Relaxed structures from a DFT study of interstitial O near the interface of amorphous HfO2 on amorphous InGaZn4O7

They can include metastable forms and reference structures, such as a clean host or a free molecule. Learned potentials proposed many of the starting structures, and made any amorphous part.

A periodic cell (Ga11Hf40In11O158Zn44, charge +2), relaxed in HSE06:
264
Lattice="11 0 0 0 11 0 0 0 26.5684" pbc="T T T"
O 2.972 6.44 0.549
O 10.955 7.153 0.586
In 1.487 2.578 0.86
O 6.756 9.024 0.911
O 9.706 9.54 0.929
Zn 7.319 7.161 1.13
Zn 0.122 10.85 1.072
Zn 2.878 8.399 1.238
O 1.907 10.036 1.173
O 6.168 5.586 1.316
Zn 5.872 1.838 1.428
O 1.231 4.53 1.425
O 5.157 0.015 1.489
In 7.959 10.555 1.584
Zn 4.382 6 1.905
O 10.852 1.621 2.024
Zn 3.306 0.092 2.096
Zn 10.151 7.913 2.227
O 7.78 1.468 2.304
O 2.607 1.878 2.467
Zn 5.519 9.219 2.484
O 5.356 3.273 2.6
O 8.871 4.136 2.692
Zn 6.894 4.388 2.705
O 4.2 7.859 2.713
Ga 9.278 2.378 2.776
O 8.398 7.253 2.807
Zn 1.433 5.191 3.192
O 3.416 5.481 3.583
O 7.027 9.971 3.591
Zn 0.957 1.851 3.73
In 3.701 3.236 3.747
O 0.07 6.492 3.688
O 10.261 9.155 3.947
O 3.951 10.549 3.951
In 9.008 5.692 4.144
Zn 5.735 0.235 4.403
O 1.695 3.547 4.407
Ga 3.679 7.166 4.412
Zn 8.17 8.643 4.423
O 9.922 1.86 4.504
O 7.054 4.856 4.631
O 2.178 8.332 4.586
Zn 10.097 10.927 4.731
Ga 0.392 7.921 4.806
O 1.26 0.303 5.09
O 4.954 2.071 5.057
Ga 2.717 10.032 5.154
Zn 6.319 3.351 5.499
O 5.038 7.419 5.596
O 8.234 7.168 5.69
Zn 0.958 4.609 5.924
O 9.973 4.91 5.878
Zn 6.471 6.141 6.05
Zn 9.502 3.016 6.111
O 8.885 10.423 6.151
O 5.982 10.859 6.391
O 2.208 5.953 6.45
O 0.023 7.89 6.593
Ga 1.155 1.295 6.674
Zn 5.338 8.981 6.716
Zn 4.622 1.289 6.797
O 7.712 2.389 6.776
O 3.321 9.557 6.849
O 0.387 2.915 6.934
O 5.354 4.511 6.915
Ga 7.649 0.48 6.979
In 9.437 6.505 7.334
O 2.813 1.123 7.448
Zn 10.13 9.512 7.37
Zn 3.652 5.198 7.471
Zn 1.824 7.448 7.674
O 0.178 0.165 7.755
O 7.667 5.421 8.017
O 6.335 8.286 8.296
In 6.569 3.588 8.426
Ga 2.62 10.375 8.44
O 5.197 1.979 8.566
Zn 0.628 3.841 8.717
O 7.669 0.203 8.795
O 10.722 5.572 8.766
O 9.365 8.332 8.768
O 2.597 4.033 8.944
O 3.483 6.803 8.86
O 1.483 8.958 8.892
Zn 3.283 2.245 9.265
Zn 4.617 8.28 9.349
Ga 0.239 0.839 9.475
Zn 5.727 0.431 9.583
In 6.755 6.362 9.583
O 4.178 10.168 9.558
O 10.713 2.52 9.811
In 7.669 9.274 9.804
O 2.043 0.658 9.863
O 5.342 4.824 10.06
In 10.903 8.849 10.295
O 7.339 3.066 10.434
In 3.287 5.432 10.421
O 10.147 10.787 10.449
Zn 8.157 1.284 10.535
Ga 10.28 5.858 10.502
O 6.057 7.896 10.76
O 8.427 6.069 10.9
O 6.804 10.926 11.148
O 4.018 1.942 11.198
O 0.471 7.088 11.193
Zn 5.544 3.269 11.349
O 8.878 8.813 11.493
In 3.33 10.855 11.482
Zn 8.395 4.223 11.649
O 10.402 4.479 11.734
Zn 10.722 2.543 11.757
O 2.249 4.555 12.042
O 1.649 9.721 12.046
O 3.7 6.771 12.104
O 9.067 1.543 12.344
Zn 2.038 7.851 12.335
Zn 9.352 10.543 12.268
Zn 2.626 2.672 12.354
Ga 5.201 7.803 12.403
O 4.619 9.523 12.51
Zn 8.335 7.322 12.573
O 1.006 1.709 12.936
Zn 6.18 10.843 13.022
Zn 0.513 5.378 13.119
O 5.124 3.981 13.161
O 6.519 7.024 13.425
Zn 3.46 5.173 13.495
O 8.177 4.124 13.577
Zn 1.016 10.699 13.693
O 4.163 0.641 13.8
O 6.629 1.67 13.861
Ga 8.346 2.305 13.942
O 9.569 6.654 13.938
O 1.421 6.956 13.947
O 10.155 9.901 13.917
Zn 6.473 5.056 14.062
O 7.138 9.639 14.279
O 2.899 2.991 14.361
Zn 10.822 8.069 14.405
Zn 3.923 9.86 14.432
Hf 4.858 2.375 14.572
O 10.9 4.187 14.645
Hf 1.014 2.515 14.943
O 4.427 8.034 14.93
O 2.108 9.406 14.956
O 9.481 1.597 15.23
Hf 9.283 5.225 15.371
O 3.184 5.519 15.351
Hf 8.715 10.373 15.38
O 1.103 0.652 15.521
Hf 6.492 7.906 15.477
O 7.303 5.969 15.614
Hf 2.574 7.391 15.75
O 5.25 3.864 15.983
O 8.121 3.759 16.209
O 8.418 8.448 16.164
O 0.633 7.982 16.312
O 7.473 0.661 16.433
O 4.493 1.534 16.643
O 10.22 10.055 16.657
O 1.7 3.139 16.755
Hf 1.328 10.107 16.78
O 3.747 0.32 16.901
O 5.875 9.414 16.87
Hf 3.4 4.343 17.006
O 9.788 6.114 17.123
O 5.562 6.796 17.101
Hf 8.728 2.144 17.309
Hf 6.637 4.857 17.413
O 2.946 8.717 17.364
Hf 9.993 8.124 17.493
Hf 5.985 0.34 17.779
O 2.679 0.505 17.818
O 2.637 6.06 17.805
O 10.145 3.656 17.891
Hf 4.742 8.279 18.133
O 10.365 1.174 18.259
O 7.335 3.103 18.45
O 4.913 4.418 18.452
Hf 0.762 2.722 18.591
O 0.369 9.507 18.674
O 7.758 6.005 18.819
O 7.748 0.618 18.907
O 2.579 3.723 18.974
O 8.769 8.846 18.974
O 5.137 10.034 19.1
Hf 9.633 5.243 19.188
O 5.234 1.613 19.311
O 0.3 6.921 19.341
Hf 9.547 10.76 19.605
Hf 1.964 5.722 19.726
O 5.707 7.54 19.82
O 0.374 4.344 20.041
Hf 4.293 3.297 20.084
Hf 7.736 7.721 20.29
O 0.827 1.861 20.434
O 8.903 3.75 20.437
O 2.853 7.535 20.418
Hf 1.159 8.789 20.351
Hf 7.368 2.188 20.475
Hf 4.48 0.079 20.644
O 2.533 10.314 20.595
O 9.174 1.284 20.889
O 9.146 6.471 20.942
O 5.984 3.639 21.079
O 3.405 4.947 21.118
O 0.009 10.389 21.064
O 3.453 1.736 21.268
O 8.465 9.631 21.324
O 6.325 0.578 21.404
Hf 10.367 2.86 21.532
Hf 4.734 7.493 21.634
Hf 1.692 0.711 21.907
O 4.815 9.534 21.927
O 6.806 8.028 22.13
O 0.043 8.13 22.093
O 1.226 5.979 22.305
O 5.682 5.99 22.577
O 7.642 2.572 22.677
Hf 10.028 6.245 22.749
Hf 6.743 10.073 22.658
O 1.454 3.156 22.774
O 10.872 1.136 22.929
Hf 9.999 9.963 22.855
Hf 6.417 4.173 23.04
O 10.19 4.222 23.001
Hf 2.671 4.637 22.994
O 1.711 9.792 23.108
O 3.568 7.433 23.308
O 8.142 5.539 23.506
Hf 1.569 7.748 23.489
O 4.467 3.574 23.576
O 8.347 10.878 23.633
O 9.004 8.107 23.689
O 2.338 1.063 23.881
Hf 7.1 7.176 24.133
O 5.732 0.705 24.23
Hf 0.523 2.398 24.545
O 6.201 9.013 24.457
Hf 7.702 1.549 24.614
O 0.001 6.794 24.599
O 2.414 5.729 24.716
Zn 9.127 4.132 24.789
O 10.787 9.727 24.787
Hf 4.06 1.967 24.856
O 9.536 2.151 25.007
O 7.155 3.594 24.992
Hf 1.89 10.441 25.137
O 5.63 6.12 25.196
O 2.129 8.396 25.332
Hf 3.914 7.119 25.384
O 2.359 3.006 25.562
O 10.977 4.159 25.613
Hf 9.877 8.178 25.724
O 3.712 0.1 25.765
O 8.172 7.16 25.925
Hf 5.589 10.242 26.031
O 0.804 0.95 26.077
O 7.29 0.45 26.31
Zn 5.936 4.434 26.297
Hf 1.073 5.681 26.331
O 5.057 2.683 26.401
O 4.435 8.615 26.532

A periodic cell (Ga22Hf80In22O315Zn88, charge +2), relaxed in HSE06:
527
Lattice="11 11 0 -11 11 0 0 0 26.5684" pbc="T T T"
O -6.584 8.635 0.041
O 4.449 8.579 0.02
O 2.99 6.425 0.544
O -0.056 18.118 0.544
O -0.021 7.121 0.566
O 2.952 17.475 0.646
In 1.53 2.561 0.83
In 1.467 13.54 0.846
O -4.232 8.992 0.925
O 6.796 8.984 0.881
O -1.283 9.502 0.924
O -1.262 20.519 0.886
Zn 0.129 10.826 1.037
Zn -3.666 7.127 1.133
Zn -3.642 18.12 1.084
Zn 0.159 21.822 1.077
O 1.9 9.998 1.228
O -4.821 5.553 1.326
Zn 2.877 8.374 1.252
O -9.087 10.013 1.323
O -4.817 16.566 1.301
O 1.262 4.509 1.413
Zn -8.112 8.393 1.373
Zn -5.102 12.834 1.434
Zn 5.905 12.786 1.414
O -5.81 11.008 1.503
O 5.165 10.973 1.476
O 1.284 15.494 1.454
In -3.022 10.53 1.587
In 7.998 10.522 1.551
Zn 4.408 6.005 1.904
O -0.109 1.619 2.004
O -0.144 12.592 2.025
Zn 4.419 17.017 1.954
Zn -7.66 11.096 2.119
Zn 3.315 11.067 2.097
Zn -0.818 7.908 2.213
Zn -0.836 18.915 2.177
O 7.831 12.443 2.263
O -3.199 12.451 2.306
Zn 5.549 9.188 2.446
Zn -5.46 9.187 2.508
O -8.355 12.895 2.456
O 2.613 12.859 2.461
O 5.387 14.224 2.578
O -5.605 14.269 2.611
Ga -1.687 2.372 2.748
O -2.11 4.128 2.683
Zn -4.09 4.355 2.705
O 4.223 7.848 2.735
O -2.107 15.129 2.698
Zn -4.081 15.399 2.704
O -2.57 7.25 2.798
O -6.766 7.834 2.815
Ga -1.706 13.368 2.777
O -2.576 18.243 2.781
Zn 1.461 5.189 3.176
Zn 1.471 16.186 3.204
O 3.442 5.482 3.588
O -3.949 9.968 3.591
O 7.046 9.963 3.553
O 3.453 16.445 3.606
Zn 0.991 1.863 3.708
O 0.107 6.503 3.671
Zn 0.979 12.854 3.721
In -7.268 14.247 3.746
In 3.725 14.211 3.723
O 0.105 17.503 3.664
O -0.712 9.165 3.938
O -0.734 20.17 3.914
O -7.019 10.577 3.977
O 3.963 10.56 3.96
In -1.975 5.696 4.129
In -1.96 16.705 4.132
O 1.723 3.556 4.409
Ga 3.705 7.163 4.435
Zn -2.787 8.664 4.428
Zn 8.196 8.655 4.395
Zn -5.231 11.244 4.399
Zn 5.757 11.217 4.381
O 1.724 14.54 4.421
O -1.04 1.877 4.483
O -1.049 12.874 4.509
Ga 3.65 18.099 4.527
O -3.927 4.865 4.621
O 2.209 8.341 4.612
O -3.918 15.885 4.633
O 2.189 19.351 4.571
Zn -0.86 10.937 4.733
Zn 10.123 10.942 4.705
Ga 0.418 7.932 4.797
Ga 0.401 18.946 4.776
O 4.986 13.069 5.037
O -9.719 11.313 5.077
O 1.281 11.315 5.101
O -6.006 13.089 5.051
Ga -8.263 10.037 5.152
Ga 2.741 10.046 5.172
Zn -4.648 14.375 5.496
Zn 6.336 14.36 5.496
O 5.058 7.425 5.629
O -2.742 7.182 5.675
O -5.951 7.41 5.661
O -2.734 18.195 5.671
Zn 0.994 4.644 5.92
O -0.996 4.935 5.859
Zn 1.025 15.668 5.918
O -0.976 15.952 5.868
Zn -1.463 3.039 6.088
Zn -4.497 6.144 6.063
O -2.101 10.423 6.125
O 8.902 10.445 6.115
Zn -1.45 14.055 6.103
Zn -4.496 17.157 6.076
O 2.325 17.057 6.325
O -5 10.872 6.391
O 6.013 10.857 6.366
O 2.242 5.997 6.45
Ga 1.18 1.324 6.649
O 0.044 7.919 6.583
O 0.063 18.927 6.573
Zn -5.641 8.992 6.741
Zn 5.348 8.994 6.748
Ga 1.18 12.341 6.666
O 7.748 13.419 6.741
Zn -6.339 12.327 6.789
Zn 4.652 12.287 6.771
O -3.251 13.423 6.757
O 0.428 2.95 6.928
O -7.696 9.52 6.859
O 3.35 9.592 6.873
Ga -3.32 11.509 6.947
Ga 7.672 11.513 6.949
O 0.439 13.976 6.928
O -5.651 15.521 6.909
O 5.361 15.527 6.897
In -1.549 6.542 7.32
In -1.55 17.554 7.322
Zn -0.844 20.554 7.34
Zn -0.833 9.551 7.373
O -8.155 12.13 7.41
O 2.838 12.162 7.441
Zn 3.67 5.246 7.502
Zn 3.689 16.277 7.48
Zn 1.952 18.598 7.577
O 0.166 0.23 7.731
Zn 1.866 7.518 7.66
O 0.141 11.255 7.731
O -3.348 5.495 7.998
O -3.373 16.515 8.005
O -4.65 8.34 8.338
O 6.327 8.329 8.351
Ga -8.344 10.435 8.444
In 6.581 14.644 8.419
In -4.422 14.652 8.429
Ga 2.658 10.439 8.47
O 5.245 13.014 8.496
O -5.781 13.024 8.553
Zn 0.644 3.873 8.718
O -0.297 5.577 8.735
Zn 0.633 14.881 8.723
O -0.325 16.576 8.745
O -1.624 19.382 8.736
O -1.605 8.375 8.766
O -3.305 11.246 8.757
O 7.701 11.252 8.758
O 3.495 6.873 8.892
O 1.477 9.04 8.851
O 2.6 15.127 8.909
O 3.505 17.868 8.857
O 1.497 20.037 8.865
O 2.608 4.101 8.96
Zn -7.685 13.317 9.248
Zn 3.315 13.335 9.209
Zn -6.364 8.339 9.426
Ga 0.257 0.897 9.451
Zn 4.621 8.35 9.452
Ga 0.25 11.9 9.46
In -4.248 6.434 9.592
O -6.8 10.239 9.564
O 4.189 10.239 9.608
Zn -5.229 11.474 9.561
Zn 5.727 11.536 9.626
In -4.271 17.441 9.618
O -0.297 2.565 9.818
In -3.287 9.32 9.807
In 7.679 9.333 9.788
O -8.938 11.75 9.833
O -0.31 13.571 9.814
O 2.044 11.732 9.855
O 5.362 15.883 10.038
O -5.657 15.877 10.063
In -0.088 19.905 10.248
In -0.059 8.927 10.305
O 10.153 10.843 10.412
O -0.884 10.855 10.403
Zn 8.237 12.342 10.449
O -3.648 14.11 10.418
O 7.366 14.11 10.404
In 3.313 16.481 10.441
In 3.301 5.508 10.464
Ga -0.722 5.903 10.466
Zn -2.756 12.344 10.452
Ga -0.737 16.909 10.476
O -4.925 7.959 10.819
O -2.568 6.106 10.883
O 6.04 7.964 10.851
O -2.584 17.106 10.89
O 4.083 13.07 11.038
O 0.499 7.117 11.108
O -4.108 10.976 11.101
O 6.891 10.969 11.095
O 0.487 18.13 11.103
O -6.975 13.045 11.167
Zn -5.441 14.332 11.359
Zn 5.572 14.34 11.367
O -2.074 8.85 11.503
In -7.664 10.973 11.493
In 3.33 10.957 11.541
O -2.097 19.85 11.47
Zn -2.587 4.254 11.633
Zn -2.589 15.26 11.647
O -0.588 4.532 11.714
O -0.589 15.536 11.714
Zn -0.271 2.598 11.777
Zn -0.238 13.606 11.769
O -9.348 9.803 11.966
O 1.595 9.782 11.952
O 2.256 4.65 12.071
O 3.706 6.875 12.138
O 2.3 15.578 12.066
O 3.703 17.875 12.062
Zn 2.042 7.934 12.21
Zn -1.606 10.604 12.249
Zn 9.383 10.589 12.234
Zn 2.043 18.929 12.19
Zn 2.637 2.757 12.342
O -1.928 12.595 12.311
O 9.069 12.575 12.316
Zn 2.752 13.647 12.385
Ga -5.814 7.891 12.491
O -6.303 9.678 12.48
Zn -2.704 18.376 12.55
Zn -2.672 7.354 12.554
Ga 5.17 7.935 12.558
O 4.708 9.71 12.594
Zn -4.691 10.828 12.946
O 1.026 1.797 12.962
Zn 6.352 10.793 12.95
O 1.028 12.807 12.958
Zn 0.468 5.478 13.104
Zn 0.572 16.407 13.059
O -5.878 15.025 13.176
O 5.163 15.012 13.181
O -4.45 7.049 13.425
O 6.529 7.03 13.437
O 3.77 11.918 13.46
O -2.814 4.1 13.559
Zn 3.42 5.206 13.607
Zn -9.978 10.833 13.647
O -2.837 15.115 13.574
Zn 3.486 16.083 13.607
Zn 1.03 10.835 13.692
O -7.094 11.813 13.73
O 1.384 7.112 13.828
O -4.455 12.647 13.833
O 6.559 12.618 13.8
O 1.391 18.059 13.804
O -1.43 6.627 13.911
O -0.833 9.97 13.899
Ga -2.722 13.292 13.878
Ga 8.286 13.275 13.907
O -1.45 17.671 13.887
O -0.804 20.961 13.877
Zn -4.498 5.092 13.994
Zn -4.518 16.099 14.027
O 2.912 3.193 14.337
O 7.188 9.596 14.274
O -3.89 9.651 14.293
Zn -0.237 19.112 14.318
Zn -0.265 8.126 14.359
Zn -7.039 10.019 14.369
O 2.962 14.172 14.379
O -0.09 4.229 14.637
Zn 4.063 10.253 14.618
Hf -6.19 13.409 14.592
O -0.068 15.246 14.626
O -6.536 8.135 14.702
Hf 4.823 13.246 14.68
O 4.504 8.216 14.788
O -8.895 9.591 14.836
O 2.178 9.713 14.908
Hf 1.102 2.648 14.989
Hf 1.138 13.669 14.961
O -1.706 12.537 15.205
O 9.379 12.548 15.205
Hf -1.741 5.203 15.368
Hf 8.749 10.348 15.37
Hf -2.305 10.388 15.371
Hf -1.691 16.276 15.355
O 3.107 16.681 15.448
O 3.099 5.749 15.467
Hf 2.579 7.71 15.476
Hf -4.515 7.883 15.519
Hf 6.528 7.873 15.521
Hf 2.574 18.605 15.467
O -3.719 5.922 15.617
O -9.942 11.794 15.583
O 0.96 11.84 15.581
O -3.68 16.934 15.621
O 4.759 11.716 16.043
O -5.822 14.897 15.995
O -2.579 8.407 16.108
O 5.109 14.772 16.071
O -2.511 19.381 16.132
O -2.901 3.708 16.19
O 0.629 8.016 16.193
O 0.642 19.024 16.182
O -2.771 14.794 16.268
O -3.542 11.544 16.544
O 7.508 11.528 16.465
O -0.811 10.054 16.64
O -6.447 12.408 16.598
Hf -9.69 10.169 16.745
O -0.769 21.051 16.66
O 1.79 3.309 16.792
O 1.829 14.268 16.784
O -5.201 9.223 16.933
Hf 1.282 10.27 16.853
O -7.271 11.259 16.866
O 5.46 6.624 17.026
O -5.553 6.661 17.023
O 5.914 9.165 16.99
Hf 3.459 4.602 17.142
O -1.211 6.09 17.11
Hf 3.382 15.573 17.148
O -1.124 17.064 17.122
O -8.088 8.715 17.184
O 2.903 8.784 17.232
Hf -2.256 13.102 17.265
Hf 8.708 13.062 17.282
Hf -4.387 4.748 17.393
Hf -0.978 8.105 17.432
Hf -4.338 15.78 17.402
Hf -0.915 19.071 17.491
Hf 5.87 11.148 17.64
Hf -5.083 11.128 17.81
O -8.322 11.514 17.796
O -0.852 3.633 17.859
O 1.945 11.669 18.07
O -0.719 14.526 18.068
O -0.634 1.169 18.245
Hf -6.483 7.98 18.192
Hf 4.548 8.001 18.163
O 3.038 6.242 18.279
O -0.826 12.054 18.318
O 2.98 17.218 18.272
O -3.689 13.915 18.399
O 7.323 14.033 18.423
Hf 0.941 13.291 18.496
O -6.012 15.29 18.503
O 4.918 15.323 18.506
Hf 0.77 2.735 18.584
O 0.42 20.5 18.627
O 0.283 9.393 18.664
O -3.277 5.905 18.795
O -3.243 16.903 18.754
O -2.282 8.687 18.93
O 7.728 11.555 18.889
O -2.179 19.788 18.939
O 2.557 3.803 19.044
O 4.81 9.93 18.953
O -3.445 11.321 19.042
O -6.092 9.844 19.092
O 2.387 14.794 19.147
Hf -1.364 5.211 19.167
O 5.107 12.523 19.155
Hf -1.398 16.106 19.201
O -5.814 12.483 19.323
O 0.354 17.938 19.329
O 0.316 6.823 19.37
Hf -1.584 10.613 19.603
Hf 9.525 10.726 19.557
O -5.353 7.381 19.845
O 5.693 7.486 19.813
Hf 1.949 5.687 19.992
Hf 1.898 16.684 20.043
O 0.319 4.276 20.081
Hf -6.735 14.204 20.095
Hf 4.248 14.239 20.078
Hf -3.321 7.605 20.258
Hf 7.734 7.734 20.276
Hf 1.122 19.764 20.345
O 0.808 1.83 20.413
O -2.137 3.703 20.412
Hf 1.114 8.777 20.361
Hf -3.723 13.027 20.416
Hf 7.361 13.104 20.403
O -2.271 14.669 20.426
Hf 4.417 11.013 20.54
O 0.731 12.995 20.506
O 2.803 7.563 20.625
O -8.52 10.301 20.582
O 2.459 10.302 20.605
Hf -6.568 10.961 20.646
O 2.809 18.562 20.6
O 0.036 15.691 20.676
O -1.887 6.398 20.933
O -1.934 12.153 20.87
O 9.162 12.234 20.857
O -1.944 17.449 20.928
O -0.049 10.362 21.052
O -5.052 14.48 21.113
O 5.955 14.507 21.073
O -0.039 21.333 21.055
O 3.493 4.878 21.219
O 3.406 12.68 21.206
O 3.547 15.957 21.184
O -2.566 9.51 21.32
O 8.419 9.604 21.267
O 6.266 11.53 21.322
O -7.571 12.664 21.271
Hf -0.677 2.821 21.513
O -4.745 11.505 21.474
Hf -0.853 13.762 21.54
Hf -6.292 7.396 21.682
Hf 4.766 7.452 21.656
O -6.199 9.437 21.949
O 4.783 9.498 21.876
Hf -9.336 11.686 21.889
Hf 1.651 11.72 21.874
O -4.219 7.922 22.14
O 0.028 8.046 22.072
O 6.792 8.035 22.116
O 0.028 19.024 22.065
O 1.293 5.896 22.242
O 1.425 16.955 22.318
Hf -0.75 16.928 22.485
O 5.806 5.941 22.575
O -5.341 5.901 22.688
Hf -0.994 6.207 22.741
Hf -4.257 9.977 22.655
Hf 6.671 10.077 22.661
O -3.225 13.528 22.664
O 7.703 13.503 22.661
O 1.465 3.112 22.772
Hf -1.068 20.909 22.835
O -0.141 1.116 22.921
Hf -0.99 9.883 22.861
O -0.126 12.147 22.932
O 1.716 14.2 22.921
O -0.807 4.187 22.997
Hf -4.505 15.105 23.004
Hf 6.49 15.087 23.001
Hf 2.729 4.537 23.069
O 1.597 9.739 23.077
O -9.264 9.752 23.072
Hf 2.914 15.646 23.119
O -0.675 14.969 23.16
O 3.632 7.388 23.328
Hf 1.621 7.682 23.432
O -2.698 16.487 23.45
O 3.586 18.362 23.391
O -2.85 5.51 23.495
Hf 1.564 18.732 23.472
O -2.647 10.82 23.607
O 8.321 10.897 23.567
O -6.474 14.524 23.59
O 4.597 14.475 23.622
O -1.998 8.056 23.692
O -2.09 19.27 23.746
O 2.366 11.979 23.832
O -8.643 12.027 23.862
Hf -3.823 18.115 24.062
Hf -3.939 7.105 24.158
O 5.752 11.609 24.192
O -5.257 11.685 24.28
O 6.135 8.917 24.446
Hf 0.527 2.36 24.528
O -4.792 8.97 24.48
Hf 0.547 13.452 24.499
O -0.026 17.729 24.471
O 0.038 6.767 24.56
Hf -3.233 12.499 24.611
Hf 7.717 12.516 24.614
O 2.444 5.719 24.71
O -0.184 20.709 24.743
Zn -1.849 4.097 24.806
O -0.247 9.71 24.811
O 2.457 16.669 24.832
Hf -6.9 12.913 24.86
Hf 4.058 12.884 24.859
Zn -1.857 15.137 24.855
O -1.452 2.108 25.031
O -3.834 14.556 24.965
O 7.191 14.577 24.979
Hf -9.108 10.416 25.084
Hf 1.859 10.412 25.086
O -1.448 13.124 25.064
O 5.665 6.096 25.184
O -5.395 6.131 25.288
O 2.162 8.377 25.275
O 2.109 19.378 25.33
Hf 3.968 7.116 25.384
O 2.375 3.003 25.51
Hf -7.112 7.135 25.471
O -0.003 4.134 25.605
O 2.407 13.924 25.585
Hf -1.113 19.129 25.633
Hf -1.116 8.129 25.709
O 3.713 11.021 25.74
O -0.004 15.114 25.715
O -7.296 11.066 25.78
O -2.814 7.096 25.928
O -2.787 18.06 25.89
Hf 5.602 10.176 26.01
O 0.842 0.918 26.072
Hf -5.4 10.222 26.053
O 0.815 11.922 26.054
Hf 1.104 5.659 26.317
O -3.677 11.407 26.312
O 7.299 11.396 26.287
Zn -5.063 15.416 26.263
Zn 5.934 15.394 26.29
O 5.122 13.605 26.366
O -5.948 13.669 26.418
Hf 1.083 16.652 26.38
